Relaxed point defects in ScTaN2 (P63/mmc)

Each is one defect in a periodic cell, named by the atoms that it adds and removes. Nearby atoms may have rearranged, and its site needn't be the most stable one. Unless it was free, the lattice is the bulk crystal's, which may come from another functional.

One Ta vacancy (N48Sc24Ta23), relaxed in r2SCAN:
95
Lattice="0 0 10.5906 9.1735 5.2963 0 -9.1735 5.2963 0" pbc="T T T"
Sc 0 0.035 0.084
Sc -1.498 2.631 0.084
Sc 1.498 2.631 0.084
N -6.094 3.522 1.316
N -3.019 3.509 1.337
N 3.019 3.509 1.337
N 6.094 3.522 1.316
N 0 3.662 1.296
N -7.531 6.114 1.296
N 7.531 6.114 1.296
N -4.569 6.165 1.316
N -1.526 6.202 1.316
N 1.526 6.202 1.316
N 4.569 6.165 1.316
N 0 8.872 1.337
Ta -7.577 4.439 2.648
Ta -4.55 4.392 2.648
Ta 4.55 4.392 2.648
Ta 7.577 4.439 2.648
Ta -1.473 4.459 2.648
Ta 1.473 4.459 2.648
Ta -6.104 6.991 2.648
Ta 6.104 6.991 2.648
Ta -3.058 7.062 2.648
Ta 0 7.104 2.648
Ta 3.058 7.062 2.648
N -6.094 3.522 3.979
N -3.019 3.509 3.959
N 3.019 3.509 3.959
N 6.094 3.522 3.979
N 0 3.662 3.999
N -7.531 6.114 3.999
N 7.531 6.114 3.999
N -4.569 6.165 3.979
N -1.526 6.202 3.979
N 1.526 6.202 3.979
N 4.569 6.165 3.979
N 0 8.872 3.959
Sc 0 0.035 5.212
Sc -1.498 2.631 5.212
Sc 1.498 2.631 5.212
Sc -4.572 2.639 5.301
Sc 4.572 2.639 5.301
Sc -6.094 5.284 5.338
Sc -3.042 5.288 5.301
Sc 0 5.321 5.338
Sc 3.042 5.288 5.301
Sc 6.094 5.284 5.338
Sc -1.53 7.962 5.301
Sc 1.53 7.962 5.301
N -3.05 1.765 6.611
N 0 1.765 6.595
N 3.05 1.765 6.611
N -7.648 4.42 6.611
N -4.56 4.398 6.617
N -1.525 4.407 6.611
N 1.525 4.407 6.611
N 4.56 4.398 6.617
N 7.648 4.42 6.611
N -3.058 7.062 6.608
N 0 7.093 6.617
N 3.058 7.062 6.608
Ta -1.524 0.886 7.943
Ta 1.524 0.886 7.943
Ta -3.04 3.521 7.943
Ta 0 3.525 7.943
Ta 3.04 3.521 7.943
Ta -4.58 6.176 7.943
Ta -1.53 6.187 7.943
Ta 1.53 6.187 7.943
Ta 4.58 6.176 7.943
Ta -3.064 8.822 7.943
Ta 0 8.848 7.943
Ta 3.064 8.822 7.943
N -3.05 1.765 9.275
N 0 1.765 9.291
N 3.05 1.765 9.275
N -7.648 4.42 9.275
N -4.56 4.398 9.269
N -1.525 4.407 9.275
N 1.525 4.407 9.275
N 4.56 4.398 9.269
N 7.648 4.42 9.275
N -3.058 7.062 9.278
N 0 7.093 9.269
N 3.058 7.062 9.278
Sc -6.094 5.284 10.548
Sc 0 5.321 10.548
Sc 6.094 5.284 10.548
Sc -4.572 2.639 10.585
Sc 4.572 2.639 10.585
Sc -3.042 5.288 10.585
Sc 3.042 5.288 10.585
Sc -1.53 7.962 10.585
Sc 1.53 7.962 10.585

One N vacancy (N47Sc24Ta24, charge +1), loosely relaxed in r2SCAN:
95
Lattice="0 0 10.5906 9.1735 5.2963 0 0 10.5926 0" pbc="T T T"
Sc 4.582 2.647 0
Sc 3.052 5.295 -0.001
Sc 6.11 5.295 0.007
Sc 3.058 10.592 0.003
Sc 9.171 10.595 0.005
N 1.523 0.885 1.314
N 3.052 3.53 1.312
N 6.111 3.532 1.313
N 1.525 6.181 1.314
N 4.583 6.177 1.313
N 7.645 6.181 1.315
N 3.058 8.829 1.313
N 6.116 8.826 1.314
N 9.172 8.823 1.315
N 4.585 11.473 1.314
N 7.645 11.478 1.313
N 9.171 14.128 1.314
Ta 3.051 1.764 2.646
Ta 1.522 4.413 2.648
Ta 4.58 4.412 2.649
Ta 7.641 4.417 2.647
Ta 3.052 7.061 2.644
Ta 6.113 7.06 2.646
Ta 1.522 9.71 2.645
Ta 4.581 9.71 2.648
Ta 7.639 9.708 2.644
Ta 6.11 12.356 2.644
Ta 9.168 12.358 2.647
Ta 9.165 7.059 2.651
N 1.527 0.883 3.983
N 3.053 3.529 3.978
N 6.111 3.528 3.975
N 1.527 6.181 3.977
N 4.581 6.178 3.976
N 7.642 6.18 3.983
N 3.056 8.827 3.977
N 6.117 8.825 3.981
N 9.171 8.827 3.983
N 4.585 11.476 3.977
N 7.643 11.477 3.977
N 9.172 14.128 3.981
Sc 1.571 2.674 5.25
Sc 3.06 5.304 5.297
Sc 6.12 5.301 5.292
Sc 1.533 7.936 5.296
Sc 4.576 7.946 5.295
Sc 7.598 7.971 5.252
Sc 3.052 10.596 5.292
Sc 6.108 10.602 5.297
Sc 9.172 10.589 5.291
Sc 4.594 13.242 5.297
Sc 7.639 13.234 5.296
Sc 9.171 15.84 5.251
N 1.516 4.414 6.605
N 4.58 4.412 6.609
N 7.638 4.423 6.603
N -0.001 7.066 6.608
N 3.056 7.063 6.612
N 6.117 7.055 6.604
N 1.531 9.718 6.606
N 4.588 9.71 6.607
N 7.651 9.712 6.606
N 3.051 12.351 6.605
N 6.114 12.359 6.612
Ta 0.001 3.547 7.946
Ta 3.043 3.523 7.93
Ta 6.115 3.533 7.937
Ta 1.53 6.184 7.939
Ta 4.586 6.178 7.938
Ta 7.632 6.173 7.946
Ta 0 8.846 7.928
Ta 3.064 8.829 7.939
Ta 6.131 8.819 7.928
Ta 1.539 11.473 7.945
Ta 4.59 11.474 7.939
Ta 7.649 11.481 7.938
N 3.052 1.761 9.268
N 1.52 4.414 9.268
N 4.579 4.411 9.269
N 7.636 4.424 9.27
N 3.055 7.063 9.274
N 6.119 7.054 9.271
N 9.168 7.062 9.252
N 1.531 9.718 9.268
N 4.592 9.707 9.271
N 7.651 9.711 9.269
N 6.113 12.358 9.274
N 9.172 12.367 9.271
Sc 1.52 2.645 10.58
Sc 9.17 5.303 10.576
Sc 1.526 7.948 10.587
Sc 4.587 7.946 10.589
Sc 7.646 7.942 10.577
Sc 6.116 10.592 10.587
Sc 7.644 13.243 10.588

One N vacancy (N47Sc24Ta24, charge -1, atomic moments summing to 1.4 μB), loosely relaxed in r2SCAN:
95
Lattice="0 0 10.5906 9.1735 5.2963 0 0 10.5926 0" pbc="T T T"
Sc 4.58 2.646 0.001
Sc 3.052 5.293 0
Sc 4.591 7.944 0.002
Sc 1.527 7.951 0.003
Sc 6.119 10.589 0.003
Sc 7.645 13.247 0.002
N 1.523 0.885 1.31
N 3.052 3.529 1.314
N 6.112 3.534 1.314
N 1.522 6.179 1.314
N 4.587 6.176 1.314
N 7.648 6.182 1.312
N 3.057 8.832 1.315
N 6.12 8.824 1.315
N 9.171 8.822 1.31
N 4.583 11.471 1.315
N 7.648 11.474 1.314
N 9.172 14.13 1.316
Ta 3.051 1.764 2.648
Ta 1.521 4.411 2.648
Ta 4.581 4.412 2.649
Ta 7.641 4.414 2.647
Ta 3.053 7.06 2.646
Ta 6.113 7.06 2.647
Ta 1.523 9.712 2.648
Ta 7.641 9.707 2.648
Ta 6.11 12.358 2.646
Ta 9.167 7.06 2.651
Ta 4.582 9.707 2.652
Ta 9.167 12.358 2.651
N 1.523 0.887 3.98
N -0.001 3.526 3.978
N 3.044 3.523 3.987
N 6.113 3.531 3.977
N 1.526 6.176 3.978
N 4.585 6.178 3.977
N 7.645 6.18 3.981
N 0.001 8.839 3.99
N 3.055 8.829 3.979
N 6.124 8.823 3.99
N 4.583 11.476 3.979
N 7.644 11.474 3.978
Sc 1.54 2.656 5.302
Sc 3.057 5.299 5.299
Sc 6.131 5.306 5.302
Sc 1.529 7.941 5.3
Sc 4.582 7.945 5.298
Sc 7.631 7.951 5.305
Sc 3.039 10.603 5.304
Sc 6.112 10.597 5.3
Sc 9.171 10.571 5.303
Sc 4.589 13.241 5.3
Sc 7.642 13.239 5.297
Sc 9.172 15.876 5.306
N 1.538 4.435 6.612
N 4.585 4.414 6.611
N 3.058 7.062 6.616
N 6.09 7.06 6.612
N 1.542 9.688 6.613
N 4.585 9.711 6.61
N 7.631 9.734 6.612
N 3.08 12.356 6.613
N 6.116 12.359 6.616
N 9.172 12.358 6.61
N 7.63 14.987 6.612
Ta 3.053 3.528 7.94
Ta 0.001 3.557 7.908
Ta 1.534 6.187 7.948
Ta 4.583 6.178 7.947
Ta 7.623 6.166 7.911
Ta 0.004 8.833 7.938
Ta 3.066 8.821 7.946
Ta 6.122 8.827 7.937
Ta 1.552 11.462 7.911
Ta 4.596 11.476 7.948
Ta 7.644 11.485 7.945
Ta 6.114 14.12 7.948
N 9.17 7.06 9.219
N 3.059 1.773 9.277
N 1.534 4.411 9.276
N 4.58 4.41 9.278
N 0 7.067 9.277
N 3.056 7.062 9.284
N 6.111 7.071 9.275
N 1.524 9.702 9.276
N 4.591 9.708 9.277
N 7.635 9.71 9.274
N 6.114 12.357 9.285
N 7.649 15 9.276
Sc 1.521 2.644 10.563
Sc 6.116 5.298 10.574
Sc 9.171 5.305 10.561
Sc 7.651 7.938 10.56
Sc 3.05 10.594 10.572
Sc 9.17 10.587 10.572

One N vacancy (N47Sc24Ta24, charge -3, atomic moments summing to 1.5 μB), loosely relaxed in r2SCAN:
95
Lattice="0 0 10.5906 9.1735 5.2963 0 0 10.5926 0" pbc="T T T"
Sc 4.578 2.649 0
Sc 3.051 5.291 0.001
Sc 4.593 7.938 0.006
Sc 1.525 7.951 0.002
Sc 6.118 10.59 0.004
Sc 7.641 13.252 0.009
N 1.526 0.882 1.304
N 3.051 3.528 1.314
N 6.109 3.532 1.316
N 1.518 6.181 1.312
N 4.585 6.175 1.313
N 7.645 6.18 1.305
N -0.001 8.831 1.311
N 3.053 8.83 1.314
N 6.118 8.825 1.312
N 9.17 8.828 1.303
N 4.582 11.471 1.312
N 7.646 11.469 1.314
Ta 3.05 1.76 2.645
Ta 1.519 4.411 2.644
Ta 4.581 4.411 2.644
Ta 7.638 4.413 2.643
Ta 3.053 7.059 2.646
Ta 6.114 7.059 2.645
Ta 9.169 7.06 2.639
Ta 1.523 9.712 2.644
Ta 7.642 9.704 2.645
Ta 6.109 12.358 2.645
Ta 4.582 9.702 2.65
Ta 9.164 12.36 2.65
N 1.528 0.883 3.968
N 0.001 3.527 3.962
N 3.047 3.524 3.983
N 6.111 3.532 3.977
N 1.523 6.176 3.978
N 4.589 6.175 3.974
N 7.64 6.175 3.962
N 3.057 8.828 3.978
N 6.13 8.817 3.981
N 4.581 11.471 3.979
N 7.646 11.471 3.977
N 9.17 14.134 3.98
Sc 1.514 2.648 5.315
Sc 4.585 2.647 5.301
Sc 0.003 5.256 5.311
Sc 3.056 5.293 5.296
Sc 6.147 5.315 5.307
Sc 9.166 5.322 5.326
Sc 4.603 7.939 5.297
Sc 1.526 7.952 5.3
Sc 3.036 10.606 5.306
Sc 6.131 10.577 5.295
Sc 7.646 13.246 5.299
Sc 7.687 7.918 5.358
N 1.552 4.445 6.617
N 4.589 4.418 6.61
N 0 7.064 6.609
N 3.059 7.068 6.616
N 6.087 7.061 6.625
N 1.537 9.695 6.612
N 4.588 9.711 6.608
N 7.633 9.737 6.62
N 3.074 12.363 6.609
N 6.115 12.353 6.615
N 7.627 14.973 6.622
Ta 3.053 3.536 7.941
Ta 0.016 3.576 7.918
Ta 7.611 6.144 7.926
Ta 1.538 6.193 7.946
Ta 4.58 6.184 7.949
Ta 3.062 8.826 7.942
Ta 6.122 8.83 7.942
Ta 1.545 11.469 7.914
Ta 4.591 11.479 7.943
Ta 7.64 11.486 7.944
Ta 6.11 14.114 7.948
Ta 9.172 14.129 7.942
N 9.167 7.063 9.212
N 3.057 1.77 9.28
N 1.543 4.416 9.282
N 4.578 4.411 9.277
N 3.055 7.066 9.285
N 6.096 7.088 9.284
N 1.525 9.703 9.281
N 4.587 9.711 9.274
N 7.618 9.715 9.282
N 6.111 12.358 9.285
N 9.171 12.365 9.275
N 7.655 14.982 9.281
Sc 1.519 2.644 10.559
Sc 6.12 5.299 10.559
Sc 9.17 5.312 10.557
Sc 7.653 7.936 10.552
Sc 3.046 10.595 10.575
Sc 9.165 10.583 10.559

One N vacancy (N47Sc24Ta24, charge -2, atomic moments summing to 2.2 μB), loosely relaxed in r2SCAN:
95
Lattice="0 0 10.5906 9.1735 5.2963 0 0 10.5926 0" pbc="T T T"
Sc 4.579 2.648 0.002
Sc 3.053 5.291 0.002
Sc 1.528 7.948 0.003
Sc 4.59 7.942 0.005
Sc 6.117 10.591 0.002
Sc 7.643 13.248 0.005
N 1.527 0.882 1.305
N 3.05 3.527 1.315
N 6.113 3.532 1.314
N 1.523 6.181 1.313
N 4.586 6.177 1.314
N 7.643 6.179 1.306
N -0.001 8.832 1.311
N 3.056 8.829 1.315
N 6.119 8.825 1.311
N 9.17 8.828 1.305
N 4.585 11.472 1.313
N 7.645 11.473 1.314
Ta 3.049 1.76 2.643
Ta 1.518 4.411 2.644
Ta 4.576 4.41 2.646
Ta 7.64 4.415 2.646
Ta 3.053 7.06 2.646
Ta 6.114 7.06 2.646
Ta 9.168 7.06 2.639
Ta 1.523 9.713 2.643
Ta 4.584 9.705 2.65
Ta 7.642 9.705 2.644
Ta 6.111 12.358 2.646
Ta 9.167 12.36 2.65
N 1.53 0.882 3.967
N -0.001 3.532 3.967
N 3.044 3.523 3.985
N 6.11 3.533 3.978
N 1.524 6.175 3.977
N 4.585 6.175 3.978
N 7.639 6.176 3.966
N 3.056 8.829 3.978
N 6.125 8.819 3.981
N 4.581 11.473 3.978
N 7.645 11.474 3.977
N 9.17 14.137 3.98
Sc 0.001 0.026 5.322
Sc 1.51 2.638 5.316
Sc 4.581 2.648 5.3
Sc 0 5.274 5.304
Sc 3.053 5.292 5.298
Sc 6.133 5.307 5.302
Sc 4.591 7.943 5.298
Sc 7.667 7.932 5.325
Sc 1.525 7.953 5.295
Sc 3.038 10.606 5.305
Sc 6.121 10.586 5.295
Sc 7.644 13.247 5.297
N 1.535 4.433 6.615
N 4.586 4.414 6.611
N 3.056 7.063 6.613
N 6.096 7.059 6.617
N 1.542 9.693 6.614
N 4.589 9.709 6.608
N 7.635 9.732 6.615
N 3.075 12.356 6.615
N 6.115 12.357 6.613
N 9.172 12.363 6.608
N 7.632 14.992 6.616
Ta 3.052 3.528 7.938
Ta 1.533 6.188 7.944
Ta 4.581 6.18 7.946
Ta 7.622 6.167 7.928
Ta 0.004 8.836 7.939
Ta 3.066 8.821 7.944
Ta 6.124 8.826 7.939
Ta 9.17 8.86 7.926
Ta 1.556 11.457 7.927
Ta 4.596 11.475 7.944
Ta 7.644 11.487 7.944
Ta 6.114 14.119 7.947
N 9.171 7.061 9.22
N 3.062 1.773 9.279
N 1.537 4.414 9.28
N 4.579 4.41 9.276
N -0.001 7.067 9.276
N 3.056 7.062 9.282
N 6.105 7.071 9.281
N 1.527 9.696 9.281
N 4.59 9.709 9.275
N 7.63 9.716 9.28
N 6.114 12.358 9.282
N 7.648 14.995 9.281
Sc 1.519 2.643 10.563
Sc 6.116 5.298 10.575
Sc 9.172 5.31 10.56
Sc 7.655 7.937 10.559
Sc 3.051 10.594 10.579
Sc 9.17 10.587 10.577

One N vacancy (N47Sc24Ta24, charge +1), relaxed in HSE06:
95
Lattice="0 0 10.5906 9.1735 5.2963 0 0 10.5926 0" pbc="T T T"
Sc 4.583 2.647 0
Sc 3.053 5.296 0
Sc 6.108 5.294 0.009
Sc 3.059 10.591 0.005
Sc 9.171 10.598 0.007
N 1.524 0.885 1.315
N 3.052 3.529 1.312
N 6.11 3.531 1.314
N 1.525 6.182 1.315
N 4.583 6.177 1.314
N 7.645 6.181 1.316
N 3.058 8.828 1.314
N 6.117 8.826 1.314
N 9.171 8.824 1.315
N 4.586 11.473 1.315
N 7.644 11.479 1.314
N 9.171 14.128 1.313
Ta 3.053 1.765 2.646
Ta 1.523 4.414 2.646
Ta 4.581 4.413 2.648
Ta 7.639 4.413 2.645
Ta 3.052 7.062 2.645
Ta 6.11 7.061 2.645
Ta 1.522 9.708 2.645
Ta 4.58 9.709 2.647
Ta 7.638 9.709 2.645
Ta 6.11 12.357 2.645
Ta 9.167 12.357 2.646
Ta 9.167 7.061 2.651
N 1.527 0.883 3.982
N 3.057 3.532 3.976
N 6.11 3.528 3.975
N 1.528 6.181 3.976
N 4.58 6.178 3.975
N 7.642 6.179 3.981
N 3.056 8.827 3.976
N 6.113 8.828 3.977
N 9.172 8.828 3.982
N 4.585 11.476 3.976
N 7.642 11.477 3.976
N 9.172 14.123 3.977
Sc 1.581 2.68 5.242
Sc 7.589 7.977 5.243
Sc 9.172 15.827 5.242
Sc 3.06 5.305 5.297
Sc 6.117 5.299 5.29
Sc 1.533 7.936 5.295
Sc 4.575 7.945 5.295
Sc 3.054 10.594 5.291
Sc 6.108 10.603 5.297
Sc 9.171 10.592 5.29
Sc 4.595 13.241 5.297
Sc 7.637 13.233 5.295
N 1.515 4.415 6.605
N 4.58 4.411 6.611
N 7.637 4.425 6.604
N 3.056 7.063 6.613
N 6.119 7.053 6.604
N 1.532 9.719 6.606
N 4.589 9.709 6.608
N 7.653 9.712 6.607
N 3.051 12.35 6.605
N 6.114 12.359 6.613
N 9.172 12.364 6.609
Ta 3.04 3.521 7.93
Ta 6.115 3.531 7.937
Ta 1.529 6.185 7.939
Ta 4.586 6.179 7.937
Ta 0 8.849 7.929
Ta 3.065 8.828 7.938
Ta 6.133 8.818 7.929
Ta 4.591 11.474 7.939
Ta 7.648 11.483 7.938
Ta 0.002 3.553 7.956
Ta 7.626 6.169 7.955
Ta 1.546 11.469 7.954
N 1.521 4.417 9.27
N 4.578 4.411 9.268
N 7.634 4.422 9.272
N 3.055 7.063 9.273
N 6.117 7.052 9.272
N 9.168 7.061 9.252
N 1.533 9.716 9.269
N 4.593 9.707 9.27
N 7.65 9.714 9.27
N 3.055 12.354 9.269
N 6.113 12.358 9.273
N 9.172 12.368 9.269
Sc 1.518 2.644 10.58
Sc 9.171 5.305 10.577
Sc 1.527 7.947 10.588
Sc 4.586 7.946 10.589
Sc 7.648 7.941 10.577
Sc 6.115 10.592 10.587
Sc 7.643 13.242 10.589

One N vacancy (N47Sc24Ta24, atomic moments summing to 0.7 μB), relaxed in HSE06:
95
Lattice="0 0 10.5906 9.1735 5.2963 0 0 10.5926 0" pbc="T T T"
Sc 4.586 7.943 0.002
Sc 7.642 13.242 0.002
N 1.524 0.884 1.313
N 3.053 3.529 1.31
N 6.111 3.532 1.312
N 1.524 6.181 1.315
N 4.585 6.175 1.312
N 7.647 6.181 1.313
N 3.054 8.83 1.315
N 6.117 8.824 1.315
N 9.172 8.822 1.313
N 4.585 11.47 1.315
N 7.645 11.471 1.314
N 9.172 14.126 1.315
Ta 3.054 1.764 2.645
Ta 1.525 4.413 2.645
Ta 4.585 4.413 2.645
Ta 7.64 4.412 2.645
Ta 3.053 7.062 2.645
Ta 6.112 7.06 2.645
Ta 1.52 9.709 2.648
Ta 4.58 9.707 2.648
Ta 7.639 9.704 2.648
Ta 6.111 12.355 2.645
Ta 9.166 12.355 2.648
Ta 9.168 7.06 2.651
N 1.526 0.885 3.981
N 0.001 3.528 3.98
N 3.065 3.534 3.973
N 6.114 3.529 3.973
N 1.529 6.182 3.977
N 4.585 6.178 3.973
N 7.642 6.178 3.979
N 3.055 8.828 3.977
N 6.121 8.822 3.983
N 4.588 11.474 3.977
N 7.644 11.472 3.977
N 9.172 14.129 3.982
Sc 1.589 2.684 5.237
Sc 0 5.287 5.294
Sc 3.064 5.308 5.297
Sc 6.124 5.302 5.298
Sc 1.531 7.943 5.297
Sc 4.585 7.944 5.296
Sc 7.612 7.951 5.288
Sc 3.05 10.597 5.294
Sc 6.116 10.594 5.297
Sc 4.6 13.24 5.298
Sc 7.643 13.238 5.295
Sc 9.161 15.854 5.283
N 1.53 4.422 6.603
N 4.582 4.411 6.61
N -0.001 7.065 6.609
N 3.055 7.067 6.613
N 6.092 7.053 6.613
N 1.534 9.72 6.608
N 4.588 9.709 6.609
N 7.656 9.712 6.608
N 3.063 12.356 6.602
N 6.117 12.353 6.613
N 7.625 14.989 6.613
Ta 1.551 0.902 7.938
Ta 0.031 3.546 7.939
Ta 3.048 3.526 7.933
Ta 7.598 6.148 7.944
Ta 1.532 6.186 7.939
Ta 4.58 6.181 7.942
Ta 3.06 8.831 7.939
Ta 6.126 8.819 7.934
Ta 4.592 11.474 7.939
Ta 7.649 11.476 7.939
Ta 6.114 14.115 7.942
Ta 9.172 14.137 7.934
N 9.166 7.059 9.239
N 1.523 4.418 9.271
N 4.577 4.409 9.273
N 3.053 7.064 9.276
N 6.101 7.074 9.278
N 1.527 9.711 9.273
N 4.588 9.706 9.271
N 7.643 9.708 9.273
N 3.057 12.351 9.271
N 6.113 12.353 9.276
N 9.17 12.362 9.271
N 7.647 14.988 9.278
Sc 1.518 2.643 10.575
Sc 4.582 2.647 10.589
Sc 3.054 5.294 10.589
Sc 6.114 5.296 10.578
Sc 9.169 5.301 10.566
Sc 1.525 7.945 10.589
Sc 7.647 7.939 10.566
Sc 3.053 10.589 10.587
Sc 6.113 10.59 10.589
Sc 9.168 10.591 10.587

One N vacancy (N47Sc24Ta24, charge -1, atomic moments summing to 1.4 μB), relaxed in HSE06:
95
Lattice="0 0 10.5906 9.1735 5.2963 0 0 10.5926 0" pbc="T T T"
Sc 4.583 2.648 0.003
Sc 3.056 5.294 0.002
Sc 1.527 7.947 0.004
Sc 4.588 7.945 0.003
Sc 6.115 10.591 0.004
Sc 7.645 13.243 0.003
N 1.524 0.885 1.31
N 3.054 3.53 1.314
N 6.114 3.535 1.315
N 1.524 6.177 1.315
N 4.589 6.177 1.314
N 7.648 6.182 1.312
N 3.056 8.832 1.315
N 6.117 8.825 1.315
N 9.172 8.823 1.31
N 4.582 11.473 1.315
N 7.647 11.472 1.314
N 9.172 14.127 1.316
Ta 3.051 1.766 2.647
Ta 1.524 4.411 2.647
Ta 4.584 4.414 2.648
Ta 7.641 4.413 2.647
Ta 3.054 7.06 2.646
Ta 6.112 7.062 2.647
Ta 1.521 9.709 2.647
Ta 4.578 9.71 2.649
Ta 7.639 9.707 2.647
Ta 6.111 12.358 2.646
Ta 9.168 12.353 2.648
Ta 9.168 7.061 2.652
N 1.524 0.885 3.976
N 3.051 3.527 3.982
N 6.113 3.53 3.976
N 1.528 6.176 3.977
N 4.584 6.178 3.976
N 7.644 6.18 3.978
N 0 8.83 3.983
N 3.055 8.828 3.977
N 6.116 8.827 3.983
N 9.172 8.824 3.975
N 4.583 11.476 3.977
N 7.643 11.473 3.977
Sc 4.586 2.647 5.3
Sc 1.551 2.662 5.295
Sc 3.055 5.298 5.299
Sc 6.128 5.305 5.301
Sc 1.528 7.944 5.299
Sc 4.584 7.944 5.298
Sc 7.62 7.958 5.3
Sc 3.04 10.601 5.302
Sc 6.114 10.594 5.299
Sc 9.171 10.574 5.301
Sc 7.642 13.24 5.297
Sc 9.171 15.863 5.301
N 1.536 4.437 6.613
N 4.583 4.413 6.613
N 3.057 7.062 6.615
N 6.089 7.057 6.613
N 1.544 9.689 6.613
N 4.587 9.71 6.611
N 7.633 9.736 6.613
N 3.08 12.354 6.614
N 6.115 12.359 6.615
N 9.172 12.36 6.611
N 7.627 14.987 6.613
Ta 3.053 3.528 7.94
Ta 0.001 3.567 7.923
Ta 1.535 6.186 7.946
Ta 4.583 6.18 7.946
Ta 7.615 6.161 7.925
Ta 0.004 8.834 7.938
Ta 3.064 8.821 7.944
Ta 6.122 8.827 7.937
Ta 1.561 11.457 7.925
Ta 4.595 11.477 7.946
Ta 7.643 11.483 7.944
Ta 6.115 14.119 7.946
N 9.17 7.061 9.222
N 3.065 1.777 9.28
N 1.541 4.415 9.28
N 4.582 4.411 9.276
N -0.001 7.066 9.276
N 3.056 7.062 9.283
N 6.105 7.074 9.278
N 1.524 9.695 9.279
N 4.589 9.708 9.276
N 7.629 9.714 9.278
N 6.114 12.357 9.283
N 7.649 14.993 9.279
Sc 1.522 2.645 10.561
Sc 6.118 5.299 10.574
Sc 9.171 5.303 10.56
Sc 7.649 7.94 10.56
Sc 3.05 10.595 10.572
Sc 9.171 10.586 10.572

One N vacancy (N47Sc24Ta24, charge -3), loosely relaxed in HSE06:
95
Lattice="0 0 10.5906 9.1735 5.2963 0 0 10.5926 0" pbc="T T T"
Sc 4.582 2.65 0
Sc 3.056 5.295 0
Sc 1.525 7.95 0.008
Sc 4.588 7.946 0.004
Sc 6.116 10.59 0.008
Sc 7.645 13.245 0.004
N 1.52 0.884 1.303
N 3.054 3.531 1.313
N 6.112 3.537 1.309
N 1.52 6.172 1.311
N 4.589 6.176 1.308
N 7.647 6.183 1.304
N 3.051 8.836 1.311
N 6.112 8.826 1.31
N 9.168 8.822 1.302
N 4.574 11.475 1.312
N 7.648 11.468 1.309
N 9.168 14.124 1.311
Ta 3.046 1.767 2.646
Ta 1.521 4.408 2.645
Ta 4.583 4.415 2.642
Ta 7.635 4.412 2.638
Ta 3.052 7.059 2.64
Ta 6.106 7.06 2.638
Ta 9.162 7.059 2.646
Ta 1.518 9.708 2.641
Ta 4.571 9.71 2.644
Ta 7.635 9.707 2.641
Ta 9.163 12.349 2.644
Ta 6.108 12.359 2.64
N 1.515 0.887 3.964
N 3.039 3.522 3.98
N 6.109 3.533 3.97
N 1.523 6.168 3.973
N 4.584 6.176 3.97
N 7.636 6.176 3.953
N 3.051 8.83 3.972
N 6.107 8.832 3.975
N 9.168 8.818 3.96
N 4.573 11.478 3.975
N 7.642 11.471 3.971
N 9.172 14.118 3.976
Sc 4.57 2.649 5.299
Sc 3.047 5.285 5.296
Sc 6.153 5.321 5.303
Sc 1.525 7.949 5.295
Sc 4.587 7.943 5.293
Sc 7.634 7.955 5.32
Sc 9.17 10.544 5.314
Sc 0.001 10.582 5.319
Sc 3.015 10.616 5.314
Sc 6.116 10.59 5.295
Sc 7.641 13.244 5.293
Sc 1.501 2.635 5.365
N 4.59 4.418 6.61
N 1.561 4.454 6.626
N 0.001 7.062 6.608
N 3.06 7.062 6.616
N 6.073 7.074 6.613
N 1.556 9.663 6.621
N 4.586 9.715 6.608
N 7.613 9.761 6.62
N 3.103 12.366 6.626
N 6.115 12.362 6.615
N 7.632 14.963 6.613
Ta 3.066 3.537 7.949
Ta 1.545 6.189 7.95
Ta 4.588 6.185 7.946
Ta 7.623 6.165 7.888
Ta 0.014 8.827 7.939
Ta 3.069 8.815 7.945
Ta 6.121 8.841 7.937
Ta 9.172 8.891 7.906
Ta 1.583 11.442 7.912
Ta 7.639 11.493 7.944
Ta 6.12 14.122 7.948
Ta 4.602 11.485 7.95
N 0.003 1.769 9.2
N 3.073 1.791 9.288
N 1.556 4.415 9.286
N 4.588 4.416 9.277
N 0.002 7.07 9.276
N 3.061 7.063 9.288
N 6.107 7.085 9.273
N 1.519 9.677 9.285
N 4.593 9.71 9.276
N 7.609 9.719 9.283
N 6.117 12.361 9.288
N 7.659 14.99 9.273
Sc 9.169 5.306 10.544
Sc 7.65 7.938 10.543
Sc 3.041 10.599 10.543
Sc 9.17 10.579 10.542
Sc 1.526 2.648 10.551
Sc 6.122 5.302 10.553
